Relaxed structures from a DFT study of Ti-Si divacancy in Ti5Si3 (P63/mcm)

They can include metastable forms and reference structures, such as a clean host or a free molecule. Learned potentials proposed many of the starting structures, and made any amorphous part.

A periodic cell (Si53Ti89), relaxed in r2SCAN:
142
Lattice="0 -12.8936 0 11.1662 -6.4468 0 0 0 15.3351" pbc="T T T"
Ti 11.158 -15.002 0.032
Ti 3.717 -10.737 0.005
Ti 7.447 -8.585 -0.001
Ti 3.698 -2.167 0.013
Ti 0.015 -4.302 0.141
Si 9.722 -16.799 1.307
Si 5.981 -15.423 1.282
Ti 8.368 -14.5 1.27
Si 2.922 -12.894 1.286
Ti 5.606 -12.889 1.286
Ti 0.94 -11.276 1.28
Ti 8.368 -11.254 1.297
Si 5.982 -10.357 1.275
Si 2.262 -8.957 1.299
Si 9.715 -8.973 1.289
Ti 4.648 -8.04 1.276
Ti 1.877 -6.454 1.263
Si 6.644 -6.444 1.273
Ti 9.325 -6.446 1.281
Ti 4.641 -4.834 1.275
Ti 0.935 -1.601 1.28
Si 10.367 -12.845 1.445
Si 2.209 -3.94 1.439
Ti 3.722 -10.739 2.556
Ti 7.462 -8.604 2.556
Ti 0.013 -8.519 2.585
Ti 7.452 -4.313 2.552
Ti 3.716 -2.153 2.562
Ti 10.249 -17.749 3.833
Si 8.911 -15.459 3.833
Ti 6.51 -14.516 3.833
Ti 9.021 -12.954 3.833
Ti 1.831 -12.936 3.832
Si 4.524 -12.89 3.833
Ti 6.516 -11.255 3.833
Si 1.459 -10.351 3.832
Si 8.959 -10.382 3.833
Si 5.167 -8.954 3.833
Ti 10.246 -8.092 3.833
Ti 2.754 -7.998 3.833
Si 8.276 -6.462 3.833
Ti 5.616 -6.44 3.833
Ti 0.257 -5.234 3.835
Ti 2.925 -4.969 3.832
Si 5.208 -3.908 3.833
Si 1.453 -2.678 3.832
Ti 3.722 -10.739 5.109
Ti 7.462 -8.604 5.11
Ti 0.013 -8.519 5.08
Ti 7.451 -4.314 5.113
Ti 3.716 -2.153 5.104
Si 10.367 -12.846 6.221
Si 2.209 -3.941 6.225
Si 9.722 -16.799 6.358
Si 5.981 -15.423 6.383
Ti 8.368 -14.5 6.396
Si 2.922 -12.895 6.379
Ti 5.606 -12.889 6.379
Ti 0.94 -11.276 6.386
Ti 8.368 -11.255 6.369
Si 5.982 -10.356 6.39
Si 2.262 -8.957 6.366
Si 9.715 -8.974 6.376
Ti 4.648 -8.04 6.389
Ti 1.877 -6.454 6.402
Si 6.644 -6.444 6.393
Ti 9.325 -6.447 6.384
Ti 4.641 -4.835 6.39
Ti 0.935 -1.602 6.385
Ti 0.015 -4.303 7.525
Ti 11.158 -15.003 7.634
Ti 7.452 -17.181 7.667
Ti 3.717 -10.738 7.66
Ti 7.446 -8.585 7.666
Ti 3.698 -2.168 7.652
Ti 10.232 -17.709 8.935
Si 8.904 -15.395 8.944
Ti 6.507 -14.499 8.938
Ti 1.846 -12.885 8.938
Si 4.519 -12.895 8.928
Ti 9.333 -12.875 8.89
Ti 6.522 -11.286 8.941
Si 8.919 -10.362 8.91
Si 1.451 -10.349 8.932
Si 5.184 -8.972 8.945
Ti 2.795 -8.046 8.934
Ti 10.227 -8.049 8.939
Si 0.816 -6.422 8.933
Ti 5.578 -6.443 8.941
Si 8.249 -6.434 8.948
Ti 2.783 -4.812 8.9
Si 5.177 -3.917 8.941
Si 1.433 -2.519 8.936
Ti 7.444 -17.177 10.222
Ti 3.716 -10.741 10.22
Ti 11.16 -10.735 10.201
Ti 0.003 -8.57 10.212
Ti 7.455 -8.597 10.22
Ti 3.708 -2.146 10.216
Si 9.711 -16.792 11.5
Si 5.977 -15.411 11.5
Ti 8.368 -14.484 11.5
Si 2.906 -12.888 11.5
Ti 5.568 -12.888 11.5
Si 10.362 -12.872 11.5
Ti 0.929 -11.264 11.5
Ti 8.379 -11.27 11.5
Si 5.985 -10.365 11.5
Si 2.263 -8.96 11.5
Si 9.717 -8.97 11.5
Ti 4.657 -8.056 11.5
Ti 1.857 -6.436 11.5
Si 6.644 -6.441 11.5
Ti 9.314 -6.434 11.5
Ti 4.649 -4.83 11.5
Si 2.25 -3.918 11.5
Ti 0.93 -1.613 11.5
Ti 7.444 -17.177 12.779
Ti 3.716 -10.741 12.781
Ti 11.161 -10.735 12.8
Ti 0.003 -8.57 12.789
Ti 7.455 -8.597 12.78
Ti 3.708 -2.146 12.784
Ti 10.232 -17.709 14.065
Si 8.904 -15.395 14.057
Ti 6.507 -14.499 14.062
Ti 1.847 -12.884 14.063
Si 4.519 -12.894 14.072
Ti 9.333 -12.874 14.111
Ti 6.522 -11.286 14.059
Si 8.919 -10.362 14.091
Si 1.451 -10.349 14.069
Si 5.184 -8.971 14.056
Ti 2.795 -8.046 14.066
Ti 10.227 -8.048 14.061
Si 0.816 -6.421 14.068
Ti 5.578 -6.443 14.059
Si 8.249 -6.434 14.053
Ti 2.783 -4.811 14.099
Si 5.177 -3.917 14.059
Si 1.433 -2.519 14.065
Ti 7.452 -17.18 15.333
